Relaxed structures: P-3m1 Hf2N2S(0001) on P63/mmc MoTe2(0001)

1 cell of Hf2N2S(0001) on 1 of MoTe2(0001), with [1-210] along [11-20]; the film is strained by −0.7% and −0.7% in the plane and +0.6% along its normal. The learned potential PET-MAD placed the film on the substrate, for up to three pairs of terminations. DFT then relaxed up to 6 Å on each side of the interface, with the rest of the substrate held and the rest of the film rigid, and the same atoms of each slab alone.

The strained slab of P-3m1 Hf2N2S(0001) alone (8 Hf, 8 N and 4 S atoms), relaxed in r2SCAN+rVV10:
20
Lattice="3.5458 0 0 -1.7729 3.0708 0 0 0 38.4" pbc="T T F"
N -1.765 3.068 7.121
Hf 0.008 2.045 7.66
S 1.781 1.02 9.546
Hf -1.765 3.067 11.451
N 0.008 2.043 11.902
N -1.765 3.066 13.625
Hf 0.008 2.043 14.079
S 1.781 1.019 15.978
Hf -1.765 3.067 17.877
N 0.008 2.043 18.332
N -1.765 3.066 20.055
Hf 0.008 2.043 20.51
S 1.781 1.019 22.409
Hf -1.765 3.067 24.308
N 0.008 2.043 24.762
N -1.765 3.066 26.485
Hf 0.007 2.041 26.944
S 1.779 1.024 28.837
Hf -1.766 3.066 30.734
N 0.007 2.043 31.28
